Relaxed structures from a DFT study of these cases:
- an O vacancy with added N near the interface of amorphous SiO2 on amorphous InGaZnO4
- an O vacancy near the interface of amorphous SiO2 on amorphous InGaZnO4

They can include metastable forms and reference structures, such as a clean host or a free molecule. Learned potentials proposed many of the starting structures, and made any amorphous part.

A periodic cell (Ga20In20NO149Si35Zn20, charge +2, net moment 1 μB), relaxed in r2SCAN:
245
Lattice="11 0 0 0 11 0 0 0 26.3236" pbc="T T T"
Si 9.336 10.073 0.122
O 4.757 10.272 0.093
O 7.644 9.955 0.22
O 6.752 1.884 0.396
O 9.799 0.537 0.48
Zn 8.879 2.141 0.543
O 1.576 7.466 0.502
O 4.67 3.725 0.557
Zn 0.463 5.787 0.575
Ga 6.297 0.152 0.723
O 2.173 2.499 0.726
O 2.099 10.399 0.806
In 5.418 5.78 0.885
O 9.553 6.021 0.98
O 6.619 7.475 1.163
O 10.029 9.024 1.182
In 8.616 7.574 1.85
Ga 0.952 8.726 1.861
Zn 3.04 3.867 1.951
O 9.127 3.225 2.137
In 1.905 0.99 2.175
O 1.109 4.734 2.193
O 6.067 10.814 2.5
O 4.34 5.405 2.67
Zn 4.636 9.389 2.655
Ga 10.753 3.603 2.848
O 2.764 8.456 2.815
O 0.042 7.466 3.067
O 0.755 10.241 3.142
O 6.066 2.854 3.202
Zn 7.909 2.445 3.348
O 3.518 10.947 3.324
O 0.529 2.03 3.384
O 3.199 2.563 3.457
O 8.198 8.557 3.646
Zn 3.72 6.999 3.723
Ga 5.593 4.527 3.774
Zn 7.443 10.301 3.823
O 7.053 5.646 3.887
Zn 0.87 5.905 3.878
In 5.044 1.226 3.996
Ga 2.276 9.824 4.129
O 8.586 0.85 4.209
O 5.179 8.25 4.25
O 10.421 4.504 4.506
In 10.662 0.603 4.657
In 10.014 8.168 4.73
Zn 6.892 7.434 4.821
O 2.475 6.138 4.957
Ga 2.55 2.193 5.148
In 8.466 4.935 5.292
O 6.229 10.942 5.279
O 1.744 0.557 5.438
O 4.824 4.605 5.46
O 7.324 3.208 5.676
O 2.686 9.021 5.694
O 10.517 9.838 5.747
O 8.657 6.941 5.817
O 4.246 1.867 5.927
Zn 5.096 9.369 5.928
O 0.262 7.004 6.07
In 7.901 1.212 6.322
O 10.081 1.826 6.345
O 1.868 3.546 6.305
Zn 10.845 3.614 6.327
Ga 3.192 4.955 6.267
Ga 1.977 7.512 6.483
Ga 5.692 3.53 6.732
O 6.268 8 6.909
O 9.428 4.78 7.301
In 2.03 10.458 7.266
O 3.27 6.446 7.412
Ga 10.043 6.622 7.435
Ga 4.536 0.955 7.646
O 6.147 1.873 7.619
Zn 10.007 9.819 7.599
O 4.295 10.124 7.57
O 8.136 10.534 7.58
O 6.468 4.937 7.841
O 3.973 3.891 7.872
Zn 5.293 6.642 7.934
Ga 7.542 8.806 7.973
O 1.65 8.558 8.138
O 2.765 1.238 8.268
O 9.258 8.087 8.277
Zn 10.327 1.604 8.36
Ga 2.358 3.023 8.365
O 8.495 2.282 8.54
O 0.314 10.935 8.46
Ga 7.976 4.087 8.594
O 0.494 6.098 8.664
O 0.54 3.189 8.773
Ga 6.852 1.508 9.389
In 2.344 6.993 9.406
O 5.087 0.707 9.64
Ga 10.87 4.688 9.622
O 4.548 7.543 9.578
Zn 4.814 4.061 9.73
O 6.934 9.039 9.717
In 4.844 9.595 9.745
O 9.019 4.971 9.911
O 6.629 3.334 10.049
Zn 0.874 9.645 9.973
O 3.094 3.069 10.218
O 2.809 10.083 10.517
O 3.526 5.546 10.58
In 3.072 1.099 10.737
O 7.634 0.729 10.874
In 8.408 9.755 11.013
O 10.376 10.462 10.965
O 1.431 8.033 11.083
O 0.541 5.066 11.311
O 6.426 5.949 11.292
Ga 8.408 5.993 11.266
Ga 4.673 6.771 11.44
O 9.803 2.59 11.536
Zn 2.362 4.28 11.532
O 9.135 7.545 11.692
In 7.767 2.575 11.865
Ga 10.672 0.984 12.004
O 1.402 1.692 12.119
O 4.761 8.561 12.057
N 7.008 5.127 12.287
In 0.237 7.039 12.458
O 3.886 0.458 12.555
O 5.805 2.484 12.59
Zn 10.749 3.9 12.671
In 2.772 9.252 12.671
O 7.568 9.578 12.944
O 4.355 5.767 13.13
Si 4.964 1.298 13.401
O 9.907 0.122 13.525
O 2.205 4.341 13.486
O 2.102 7.067 13.529
O 10.085 5.572 13.58
Ga 5.755 9.219 13.595
Zn 8.53 8.025 13.673
O 10.42 8.466 13.823
O 1.364 10.282 13.779
In 5.468 4.119 13.927
O 5.96 0.179 13.998
Zn 7.919 0.249 14.031
O 8.221 2.209 14.018
Si 2.923 5.757 13.974
In 1.976 2.17 14.151
O 10.875 2.742 14.196
Si 10.859 9.97 14.244
O 6.588 7.657 14.299
O 4.163 2.363 14.366
O 4.068 9.232 14.527
Si 9.473 2.619 15.012
Si 9.727 5.514 15.182
O 6.401 5.126 15.349
O 8.585 6.667 15.411
O 3.375 5.631 15.52
Si 6.916 6.618 15.521
O 9.095 4.09 15.568
O 10.431 10.113 15.811
O 1.848 1.94 16.123
O 0.04 5.754 16.077
Si 3.995 9.6 16.126
O 9.657 1.608 16.249
O 5.378 10.366 16.438
O 7.885 10.79 16.396
O 2.725 10.491 16.53
Si 9.487 0.067 16.708
O 4.353 3.674 16.933
O 6.49 7.239 16.934
Si 3.521 5.053 17.042
O 4.052 8.279 17.038
Si 2.373 0.929 17.233
Si 6.502 0.135 17.258
O 6.2 1.732 17.262
O 2.018 4.859 17.608
Si 0.537 5.525 17.606
Si 5.158 7.417 17.847
Si 4.899 2.496 17.904
O 3.712 1.413 18.034
O 4.392 6.002 18.026
O 0.606 7.005 18.251
O 9.798 10.808 18.252
O 1.236 0.751 18.362
O 10.508 4.594 18.442
O 6.574 10.582 18.773
Si 10.837 0.699 19.143
O 5.731 8.098 19.207
O 10.061 2.11 19.273
O 5.345 3.124 19.328
O 2.634 8.127 19.567
Si 10.318 3.626 19.734
Si 1.192 7.399 19.696
Si 5.904 9.592 19.871
O 4.378 9.98 20.274
O 3.139 3.992 20.41
O 1.399 6.051 20.55
O 0.196 8.415 20.462
O 0.107 0.045 20.583
O 0.66 3.558 20.613
Si 4.726 3.857 20.626
O 9.115 4.163 20.699
O 5.269 5.375 20.826
Si 3.354 8.86 20.829
Si 1.796 4.581 21.063
O 6.738 9.685 21.242
Si 0.604 9.718 21.351
O 2.199 9.643 21.646
O 4.078 7.69 21.713
O 5.024 2.998 21.96
Si 5.016 6.411 22.046
Si 8.847 3.963 22.284
O 6.484 6.937 22.427
O 7.586 2.999 22.527
O 1.924 4.682 22.665
Si 6.792 10.332 22.749
O 6.113 0.802 22.805
O 10.894 9.702 22.782
O 8.911 7.998 22.866
Si 6.144 2.4 22.956
O 10.205 3.431 22.981
O 8.38 10.569 23.045
O 8.535 5.379 23.078
Si 7.847 6.862 23.244
O 4.365 5.554 23.289
Si 9.458 9.433 23.42
O 6.126 9.373 23.847
Si 2.923 5.042 23.867
O 5.788 2.84 24.486
Si 10.602 3.421 24.556
O 2.362 6.331 24.693
O 0.76 2.325 24.814
O 2.985 3.687 24.779
O 7.567 6.914 24.854
O 9.682 9.414 25.012
O 3.016 0.906 25.144
O 2.854 9.07 25.063
O 10.931 4.902 25.18
O 9.153 3.145 25.282
Si 2.268 2.357 25.423
In 8.729 5.245 25.604
In 6.188 8.446 25.633
Si 2.765 7.551 25.678
Si 3.162 10.45 25.895
Si 5.967 3.189 26.055
O 4.32 7.251 26.153
O 6.895 4.529 26.282

A periodic cell (Ga20In20NO149Si35Zn20, charge +2, net moment 1 μB), relaxed in r2SCAN:
245
Lattice="11 0 0 0 11 0 0 0 26.3236" pbc="T T T"
O 6.892 4.549 -0.001
Si 9.34 10.088 0.112
O 4.755 10.289 0.084
O 7.646 9.97 0.192
O 6.745 1.899 0.42
O 9.794 0.549 0.493
Zn 8.875 2.154 0.55
O 1.567 7.474 0.508
O 4.659 3.746 0.58
Zn 0.456 5.791 0.568
Ga 6.299 0.16 0.721
O 2.162 2.502 0.723
O 2.103 10.405 0.81
In 5.411 5.806 0.905
O 9.548 6.032 0.977
O 6.613 7.504 1.166
O 10.024 9.032 1.174
Zn 3.039 3.868 1.948
In 8.615 7.586 1.851
Ga 0.945 8.728 1.865
O 9.125 3.23 2.147
In 1.912 0.993 2.177
O 1.109 4.738 2.188
O 6.073 10.804 2.496
O 4.338 5.411 2.685
Zn 4.641 9.38 2.654
Ga 10.755 3.604 2.85
O 2.759 8.451 2.823
O 0.035 7.471 3.074
O 0.757 10.24 3.144
O 6.067 2.846 3.206
O 3.526 10.938 3.325
O 0.531 2.03 3.382
Zn 7.911 2.438 3.354
O 3.204 2.555 3.451
Zn 3.716 6.998 3.738
O 8.2 8.546 3.659
Ga 5.588 4.518 3.778
Zn 7.444 10.29 3.822
O 7.048 5.635 3.901
Zn 0.875 5.908 3.869
In 5.053 1.214 3.997
Ga 2.28 9.82 4.131
O 8.585 0.838 4.207
O 5.177 8.246 4.252
O 10.424 4.511 4.504
In 10.664 0.592 4.645
In 10.016 8.162 4.747
Zn 6.89 7.421 4.827
O 2.467 6.136 4.969
Ga 2.561 2.184 5.144
In 8.461 4.92 5.302
O 6.232 10.926 5.282
O 1.753 0.548 5.425
O 4.816 4.582 5.461
O 7.319 3.183 5.682
O 2.682 9.016 5.704
O 8.665 6.927 5.83
O 10.517 9.839 5.761
O 4.254 1.85 5.933
Zn 5.1 9.358 5.934
O 0.269 7.023 6.103
In 7.908 1.195 6.324
O 10.092 1.821 6.323
O 1.877 3.531 6.298
Zn 10.86 3.608 6.308
Ga 3.188 4.941 6.268
Ga 1.988 7.505 6.504
Ga 5.681 3.501 6.734
O 6.264 7.971 6.893
O 9.444 4.76 7.291
In 2.028 10.454 7.251
O 3.274 6.428 7.418
Ga 10.042 6.606 7.446
O 6.142 1.837 7.637
Zn 10.007 9.811 7.621
O 4.307 10.1 7.592
O 8.131 10.512 7.583
Ga 4.537 0.929 7.663
O 6.487 4.922 7.808
O 3.979 3.871 7.88
Zn 5.31 6.61 7.943
Ga 7.539 8.78 7.95
O 1.703 8.564 8.195
O 2.776 1.205 8.277
Zn 10.346 1.593 8.321
O 9.255 8.074 8.286
Ga 2.373 2.989 8.379
O 8.504 2.245 8.505
O 0.335 10.927 8.454
Ga 7.981 4.053 8.574
O 0.551 3.168 8.75
O 0.504 6.088 8.679
Ga 6.873 1.466 9.388
In 2.371 6.94 9.414
Ga 10.884 4.655 9.611
O 4.554 7.505 9.59
O 5.088 0.677 9.701
O 6.907 8.993 9.689
Zn 4.822 4.008 9.755
In 4.828 9.56 9.759
O 9.033 4.958 9.87
O 6.649 3.318 10.001
Zn 0.925 9.621 9.972
O 3.099 3.039 10.217
O 3.551 5.505 10.598
O 2.867 10.083 10.714
In 3.091 1.101 10.832
O 7.683 0.701 10.87
O 10.328 10.368 10.86
In 8.381 9.669 10.973
O 1.46 8 11.097
O 0.565 5.013 11.299
O 6.457 5.913 11.338
Ga 8.446 5.93 11.26
O 9.708 2.623 11.498
Ga 4.695 6.715 11.47
Zn 2.41 4.233 11.567
O 9.161 7.486 11.683
Ga 10.504 0.954 11.799
O 1.223 1.623 11.914
In 7.683 2.58 11.858
O 4.755 8.507 12.07
N 7.065 5.128 12.338
In 0.244 6.955 12.421
O 5.698 2.584 12.464
Zn 10.814 3.816 12.656
In 2.707 9.054 12.739
O 3.586 1.023 12.916
O 7.597 9.486 12.914
O 4.404 5.753 13.169
O 9.872 0.097 13.405
Si 5.027 1.486 13.523
O 2.265 4.261 13.48
O 2.115 6.993 13.518
O 5.921 0.139 13.646
O 10.125 5.524 13.563
Ga 5.753 9.191 13.559
Zn 8.574 7.984 13.67
O 10.489 8.459 13.753
O 1.354 10.352 13.78
Zn 7.88 0.212 13.912
In 1.812 1.683 13.985
O 8.167 2.167 14.005
In 5.618 4.186 14.041
Si 2.952 5.671 13.979
O 10.849 2.646 14.159
Si 10.819 9.982 14.171
O 6.594 7.724 14.402
O 4.042 9.25 14.499
O 4.836 2.428 14.8
Si 9.441 2.589 14.97
Si 9.752 5.492 15.159
O 8.648 6.697 15.377
O 9.079 4.076 15.499
O 6.438 5.23 15.503
O 3.369 5.63 15.538
Si 6.981 6.705 15.614
O 10.362 10.122 15.726
O 2.052 1.946 15.935
O 0.049 5.713 16.076
Si 4.024 9.67 16.094
O 9.641 1.611 16.23
O 5.352 10.572 16.262
O 7.856 10.799 16.382
O 2.708 10.477 16.531
Si 9.455 0.069 16.672
O 6.625 7.327 17.049
Si 2.418 0.974 17.148
O 4.369 3.738 17.062
Si 3.531 5.098 17.074
O 4.217 8.407 17.057
Si 6.476 0.184 17.226
O 6.259 1.779 17.364
Si 0.533 5.526 17.615
O 2.029 4.909 17.654
Si 4.918 2.515 17.947
Si 5.237 7.468 17.889
O 3.733 1.414 18.002
O 4.404 6.095 18.009
O 1.196 0.916 18.199
O 0.556 7.016 18.248
O 9.826 10.808 18.203
O 10.505 4.585 18.443
O 6.48 10.517 18.695
Si 10.858 0.738 19.065
O 10.031 2.111 19.275
O 5.734 8.076 19.309
O 5.33 3.074 19.413
O 2.596 8.125 19.566
Si 10.301 3.626 19.738
Si 1.147 7.407 19.693
Si 5.87 9.604 19.887
O 4.342 9.974 20.29
O 3.118 4.03 20.417
O 0.224 0.064 20.472
O 0.155 8.43 20.455
O 0.641 3.558 20.624
O 1.339 6.059 20.554
Si 4.697 3.856 20.666
O 9.095 4.169 20.696
O 5.273 5.364 20.849
Si 3.325 8.842 20.834
Si 1.766 4.598 21.069
O 6.724 9.775 21.237
Si 0.595 9.743 21.314
O 4.049 7.673 21.715
O 2.173 9.608 21.669
O 4.955 3.02 22.025
Si 5.01 6.414 22.054
Si 8.818 3.982 22.28
O 6.473 6.964 22.427
O 7.539 3.042 22.526
O 1.91 4.705 22.671
O 10.832 9.805 22.715
Si 6.753 10.37 22.766
O 6.074 0.837 22.852
O 8.896 8.039 22.868
Si 6.108 2.434 22.988
O 10.169 3.436 22.982
O 8.53 5.41 23.067
O 8.333 10.607 23.09
Si 7.84 6.89 23.239
O 4.361 5.567 23.307
Si 9.437 9.481 23.412
O 6.081 9.381 23.834
Si 2.916 5.051 23.872
O 5.783 2.878 24.521
Si 10.58 3.432 24.553
O 2.354 6.335 24.708
O 0.742 2.339 24.811
O 2.972 3.692 24.78
O 7.56 6.934 24.851
O 9.714 9.451 24.998
O 2.998 0.912 25.137
O 2.846 9.077 25.065
O 10.912 4.914 25.172
O 9.134 3.16 25.288
Si 2.251 2.363 25.42
In 8.714 5.262 25.604
In 6.175 8.462 25.626
Si 2.757 7.561 25.685
Si 3.158 10.46 25.891
Si 5.962 3.21 26.09
O 4.311 7.267 26.164

A periodic cell (Ga20In20NO149Si35Zn20, charge +1, net moment 2 μB), relaxed in r2SCAN:
245
Lattice="11 0 0 0 11 0 0 0 26.3236" pbc="T T T"
Si 9.332 10.099 0.107
O 4.756 10.302 0.08
O 7.638 9.983 0.181
O 6.736 1.91 0.413
O 9.778 0.567 0.462
O 1.564 7.487 0.511
Zn 8.855 2.167 0.6
O 4.655 3.765 0.577
Zn 0.462 5.799 0.577
Ga 6.295 0.172 0.726
O 2.172 2.52 0.729
O 2.101 10.432 0.812
In 5.418 5.815 0.919
O 9.555 6.04 0.988
O 6.646 7.495 1.159
O 10.019 9.052 1.172
In 8.642 7.591 1.889
Ga 0.939 8.743 1.882
Zn 3.026 3.892 1.968
In 1.909 1.018 2.19
O 9.079 3.248 2.184
O 1.091 4.753 2.194
O 6.074 10.814 2.495
O 4.329 5.428 2.683
Zn 4.638 9.4 2.669
O 2.738 8.473 2.822
Ga 10.723 3.63 2.859
O 10.996 7.495 3.08
O 0.75 10.261 3.147
O 6.037 2.868 3.181
O 0.492 2.042 3.35
O 3.527 10.955 3.32
Zn 7.888 2.491 3.456
O 3.177 2.564 3.452
Zn 3.698 7.017 3.738
O 8.191 8.566 3.675
Ga 5.582 4.537 3.785
Zn 7.432 10.31 3.844
O 7.042 5.655 3.913
Zn 0.843 5.93 3.888
In 5.047 1.235 4.004
Ga 2.274 9.851 4.137
O 8.582 0.847 4.233
O 5.163 8.257 4.241
O 10.398 4.546 4.5
In 10.666 0.621 4.655
Zn 6.868 7.438 4.849
In 10.002 8.195 4.778
O 2.452 6.159 4.95
Ga 2.568 2.225 5.168
In 8.439 4.95 5.348
O 6.203 10.934 5.276
O 1.767 0.578 5.413
O 4.803 4.605 5.457
O 7.316 3.176 5.613
O 2.679 9.037 5.699
O 10.541 9.867 5.781
O 4.268 1.905 5.936
O 8.645 6.962 5.851
Zn 5.068 9.371 5.936
O 0.252 7.028 6.101
In 7.934 1.226 6.348
O 10.127 1.865 6.316
O 1.879 3.579 6.278
Zn 10.881 3.659 6.31
Ga 3.18 4.976 6.273
Ga 1.966 7.536 6.501
Ga 5.662 3.51 6.732
O 6.233 7.973 6.887
O 9.461 4.777 7.288
In 2.019 10.495 7.255
O 3.224 6.451 7.408
Ga 10.03 6.633 7.469
O 6.153 1.846 7.62
Zn 10.007 9.848 7.649
O 4.272 10.15 7.567
O 8.122 10.515 7.554
Ga 4.528 0.971 7.678
O 6.531 4.913 7.741
O 4.005 3.933 7.908
Ga 7.519 8.79 7.928
Zn 5.325 6.613 8.018
O 1.638 8.606 8.168
O 2.769 1.266 8.266
Zn 10.396 1.662 8.327
O 9.238 8.111 8.287
O 8.521 2.231 8.457
Ga 2.43 3.054 8.476
O 0.334 10.976 8.466
Ga 7.976 4.04 8.598
O 0.443 6.138 8.717
O 0.591 3.235 8.787
Ga 6.885 1.438 9.37
In 2.315 6.99 9.408
O 4.42 7.6 9.501
Ga 10.815 4.697 9.633
O 5.082 0.692 9.683
O 6.871 9.014 9.655
In 4.799 9.595 9.738
Zn 4.933 4.167 9.843
O 8.977 4.952 9.895
O 6.694 3.258 9.987
Zn 0.927 9.655 9.978
O 3.202 3.065 10.268
O 3.443 5.597 10.601
O 6.243 5.908 10.659
O 2.857 10.105 10.716
O 7.675 0.645 10.847
In 3.126 1.121 10.889
O 10.314 10.331 10.863
In 8.377 9.592 10.957
O 1.383 8.018 11.095
Ga 7.997 5.911 11.155
O 0.533 4.984 11.32
Ga 4.76 6.72 11.358
O 9.721 2.529 11.466
Zn 2.38 4.269 11.536
O 8.985 7.36 11.655
Ga 10.555 0.89 11.836
O 1.247 1.619 11.926
In 7.702 2.51 11.85
O 4.748 8.485 12.051
O 5.709 2.529 12.437
In 0.159 6.91 12.366
Zn 10.639 3.825 12.613
N 7.56 4.713 12.659
In 2.688 8.96 12.72
O 7.582 9.46 12.898
O 3.582 1.059 12.981
O 4.505 5.683 13.123
O 9.897 0.051 13.42
O 2.146 6.874 13.421
Si 5.055 1.474 13.541
O 2.378 4.163 13.473
Ga 5.746 9.157 13.538
O 10.149 5.497 13.617
Zn 8.523 7.886 13.598
O 5.917 0.106 13.652
O 10.419 8.39 13.712
O 1.355 10.206 13.745
Zn 7.893 0.151 13.888
Si 3.047 5.613 13.926
In 1.888 1.969 13.969
O 8.189 2.083 14.031
In 5.785 4.157 14.013
O 10.842 2.669 14.135
Si 10.828 9.896 14.151
O 6.607 7.673 14.373
O 4.061 9.197 14.505
O 4.943 2.437 14.813
Si 9.457 2.543 14.977
Si 9.742 5.449 15.191
O 8.637 6.644 15.421
O 9.071 4.022 15.525
O 3.386 5.619 15.508
O 6.377 5.241 15.578
Si 6.979 6.698 15.63
O 10.364 10.033 15.714
O 2.067 1.998 15.948
O 0.037 5.674 16.11
Si 4.031 9.671 16.077
O 9.711 1.551 16.22
O 5.369 10.561 16.262
O 7.879 10.778 16.404
O 2.722 10.507 16.484
Si 9.489 0.011 16.656
Si 3.558 5.098 17.043
O 6.615 7.391 17.033
Si 2.436 0.989 17.123
O 4.381 3.73 17.066
O 4.188 8.439 17.094
Si 6.493 0.171 17.226
O 6.282 1.767 17.374
O 2.06 4.92 17.648
Si 0.553 5.506 17.63
Si 4.935 2.507 17.941
Si 5.23 7.488 17.882
O 3.753 1.404 17.993
O 4.426 6.098 17.982
O 1.223 0.91 18.188
O 9.869 10.766 18.192
O 0.553 6.998 18.264
O 10.547 4.554 18.475
O 6.478 10.511 18.702
Si 10.887 0.712 19.047
O 10.053 2.078 19.28
O 5.727 8.069 19.317
O 5.338 3.064 19.413
O 2.594 8.105 19.584
Si 1.144 7.386 19.707
Si 10.323 3.588 19.757
Si 5.865 9.599 19.888
O 4.335 9.965 20.299
O 3.121 4.016 20.423
O 0.258 0.04 20.457
O 0.157 8.407 20.478
O 1.332 6.034 20.56
O 0.651 3.523 20.663
Si 4.701 3.845 20.663
O 9.107 4.129 20.703
Si 3.327 8.827 20.845
O 5.274 5.355 20.851
Si 1.772 4.579 21.083
O 6.717 9.773 21.241
Si 0.602 9.728 21.32
O 4.055 7.661 21.724
O 2.176 9.585 21.689
O 4.958 3.011 22.024
Si 5.02 6.405 22.056
Si 8.822 3.969 22.289
O 6.484 6.958 22.417
O 7.538 3.035 22.54
O 1.923 4.711 22.681
O 10.829 9.815 22.714
Si 6.749 10.365 22.77
O 6.07 0.831 22.863
O 8.902 8.039 22.859
Si 6.104 2.429 22.996
O 10.164 3.424 23.006
O 8.54 5.408 23.049
O 8.33 10.605 23.087
Si 7.85 6.886 23.232
O 4.377 5.564 23.315
Si 9.436 9.481 23.41
O 6.084 9.369 23.835
Si 2.927 5.06 23.883
O 5.772 2.881 24.522
Si 10.579 3.437 24.577
O 2.37 6.349 24.713
O 0.748 2.349 24.825
O 2.978 3.701 24.786
O 7.57 6.932 24.841
O 9.707 9.448 24.995
O 3.003 0.926 25.137
O 2.845 9.09 25.074
O 10.916 4.928 25.174
O 9.143 3.171 25.327
Si 2.258 2.375 25.43
In 8.716 5.272 25.623
In 6.19 8.466 25.637
Si 2.762 7.575 25.698
Si 3.158 10.476 25.899
Si 5.955 3.221 26.091
O 4.317 7.284 26.18
O 6.888 4.559 26.312

A periodic cell (Ga20In20NO149Si35Zn20, charge +1), relaxed in r2SCAN:
245
Lattice="11 0 0 0 11 0 0 0 26.3236" pbc="T T T"
Si 9.292 10.078 0.102
O 4.718 10.294 0.141
O 7.603 9.964 0.226
O 6.701 1.895 0.34
O 9.741 0.559 0.381
O 4.628 3.753 0.528
O 1.578 7.479 0.522
Zn 8.831 2.161 0.574
Zn 0.465 5.806 0.579
Ga 6.27 0.175 0.74
O 2.158 2.515 0.739
O 2.056 10.421 0.821
In 5.423 5.789 0.916
O 9.564 6.04 1.012
O 6.676 7.45 1.157
O 10.023 9.066 1.172
In 8.663 7.599 1.922
Ga 0.958 8.776 1.883
Zn 3.037 3.891 1.975
In 1.903 1.025 2.213
O 9.097 3.234 2.161
O 1.106 4.758 2.191
O 6.092 10.864 2.522
O 4.355 5.423 2.692
Zn 4.643 9.446 2.676
O 2.743 8.5 2.834
Ga 10.732 3.637 2.855
O 0.01 7.514 3.087
O 6.074 2.899 3.207
O 0.766 10.296 3.161
O 3.528 10.991 3.327
O 0.499 2.06 3.377
Zn 7.922 2.499 3.466
O 3.202 2.604 3.49
Zn 3.728 7.041 3.723
O 8.222 8.618 3.685
Ga 5.624 4.57 3.813
O 7.09 5.683 3.904
Zn 0.873 5.945 3.875
Zn 7.448 10.357 3.892
In 5.057 1.274 4.021
O 5.188 8.286 4.217
Ga 2.281 9.876 4.157
O 8.608 0.886 4.292
O 10.421 4.564 4.494
In 10.693 0.655 4.72
Zn 6.891 7.472 4.832
In 10.024 8.196 4.804
O 2.481 6.19 4.943
Ga 2.621 2.275 5.218
O 6.194 10.981 5.299
In 8.484 4.999 5.365
O 1.816 0.634 5.455
O 4.873 4.685 5.501
O 7.347 3.243 5.667
O 2.767 9.074 5.707
O 10.727 9.841 5.748
O 8.645 7.008 5.86
Zn 5.073 9.404 5.935
O 4.332 1.98 5.983
O 0.281 7.006 6.137
O 1.916 3.632 6.322
Zn 10.915 3.7 6.317
Ga 3.227 5.034 6.286
In 7.939 1.299 6.42
O 10.133 1.919 6.374
Ga 1.992 7.58 6.484
Ga 5.709 3.566 6.784
O 6.264 8.011 6.854
O 9.501 4.809 7.306
In 2.13 10.544 7.286
O 8.271 10.476 7.35
O 3.274 6.523 7.398
Ga 10.127 6.627 7.565
Zn 10.127 9.852 7.594
O 4.332 10.229 7.59
Ga 4.637 1.042 7.735
O 6.227 1.959 7.739
Ga 7.604 8.819 7.836
O 4.037 4.02 7.937
O 6.55 4.925 7.893
Zn 5.399 6.676 8.02
O 1.649 8.626 8.135
O 2.861 1.348 8.324
O 9.314 8.138 8.289
O 0.403 0.039 8.411
Zn 10.425 1.704 8.377
Ga 2.48 3.143 8.503
O 8.544 2.247 8.62
Ga 8.046 4.08 8.695
O 0.535 6.139 8.819
O 0.648 3.25 8.871
In 2.429 7.05 9.399
O 4.52 7.668 9.486
O 6.953 9.18 9.536
O 5.178 0.759 9.74
Ga 6.941 1.555 9.675
Zn 5.024 4.312 9.833
Ga 10.911 4.697 9.759
In 4.88 9.668 9.771
O 9.085 5.029 9.91
Zn 0.927 9.651 9.885
O 6.737 3.361 10.226
O 3.229 3.137 10.319
O 2.806 10.142 10.468
O 3.604 5.661 10.595
In 3.071 1.151 10.73
O 6.412 6.055 10.766
O 10.348 10.391 10.76
In 8.455 9.572 10.875
O 1.475 8.072 11.082
O 7.716 0.76 11.19
Ga 8.156 6.003 11.246
Ga 4.893 6.862 11.37
O 9.792 2.563 11.453
O 0.67 5 11.464
O 9.191 7.507 11.533
Zn 2.591 4.384 11.636
Ga 10.541 0.913 11.787
O 4.791 8.709 11.946
O 1.309 1.558 12.067
In 7.786 3.006 12.168
In 0.187 6.989 12.299
O 3.79 0.463 12.573
Zn 10.913 3.626 12.613
In 2.757 9.198 12.59
O 7.538 9.378 12.749
O 5.689 2.571 12.896
N 8.308 5.072 12.911
O 4.525 6.255 13.15
Zn 7.878 0.252 13.289
O 9.926 10.983 13.342
Si 4.926 1.203 13.462
O 9.791 5.269 13.488
O 1.998 7.08 13.515
Ga 5.751 9.165 13.542
O 2.825 4.409 13.563
Zn 8.473 7.874 13.567
O 10.392 8.32 13.752
O 5.991 0.06 13.858
Si 3.13 6.021 13.929
O 1.333 10.215 13.853
O 8.283 2.008 14.017
In 1.835 1.421 14.139
O 10.92 2.63 14.227
Si 10.765 9.842 14.17
In 4.833 3.858 14.441
O 6.603 7.709 14.386
O 4.028 9.197 14.497
O 4 1.904 14.627
Si 9.499 2.429 15.012
O 6.26 5.04 15.166
Si 9.535 5.29 15.18
O 8.481 6.481 15.427
O 3.452 5.872 15.543
Si 6.811 6.497 15.457
O 9.024 3.856 15.636
O 10.259 9.948 15.71
O 10.916 5.608 15.959
O 1.658 1.762 16.111
Si 3.986 9.579 16.092
O 9.704 1.437 16.253
O 5.312 10.436 16.385
O 2.691 10.414 16.554
O 7.82 10.714 16.58
Si 9.422 10.918 16.698
O 4.302 3.752 16.787
O 6.434 7.021 16.937
Si 3.464 5.166 17.011
O 4.103 8.281 17.031
Si 2.31 0.854 17.24
O 6.139 1.779 17.202
Si 6.424 0.165 17.263
O 1.958 4.863 17.484
Si 0.439 5.447 17.497
Si 4.832 2.542 17.805
O 3.643 1.481 17.942
Si 5.158 7.378 17.852
O 4.294 6.014 18.104
O 0.465 6.925 18.165
O 9.885 10.648 18.211
O 10.49 4.478 18.383
O 1.289 0.663 18.472
O 6.367 10.679 18.808
Si 10.828 0.597 19.13
O 10.043 2.009 19.223
O 5.233 3.207 19.218
O 5.749 8.105 19.18
O 2.493 8.039 19.502
Si 1.038 7.329 19.62
Si 10.303 3.524 19.689
Si 5.785 9.602 19.863
O 4.23 9.895 20.217
O 3.097 4.057 20.439
O 0.06 8.357 20.397
O 1.222 5.988 20.492
O 0.642 3.471 20.585
Si 4.685 3.869 20.584
O 0.014 10.979 20.601
O 9.102 4.065 20.653
O 5.295 5.354 20.807
Si 3.226 8.76 20.764
Si 1.708 4.565 21.059
Si 0.494 9.628 21.328
O 6.589 9.707 21.252
O 3.978 7.603 21.633
O 2.086 9.517 21.615
O 5.019 2.952 21.87
Si 4.958 6.375 22.019
Si 8.813 3.924 22.244
O 7.567 2.94 22.497
O 6.386 6.955 22.454
O 1.82 4.719 22.662
O 8.822 7.971 22.827
O 10.816 9.617 22.773
Si 6.711 10.325 22.765
O 6.043 0.797 22.864
Si 6.106 2.399 22.934
O 10.165 3.433 22.985
O 8.456 5.356 22.962
O 8.312 10.54 23.011
O 4.293 5.5 23.234
Si 7.78 6.818 23.213
Si 9.371 9.391 23.405
Si 2.854 5.04 23.855
O 6.074 9.364 23.877
O 5.745 2.914 24.441
Si 10.556 3.439 24.565
O 2.358 6.342 24.703
O 0.708 2.338 24.84
O 2.922 3.68 24.753
O 7.543 6.865 24.828
O 9.583 9.367 24.998
O 2.844 9.079 25.087
O 2.974 0.911 25.154
O 10.897 4.927 25.174
O 9.113 3.177 25.302
Si 2.222 2.361 25.438
In 8.707 5.266 25.662
Si 2.766 7.559 25.699
In 6.206 8.434 25.658
Si 3.133 10.462 25.923
Si 5.925 3.212 26.027
O 4.323 7.257 26.169
O 6.87 4.532 26.292
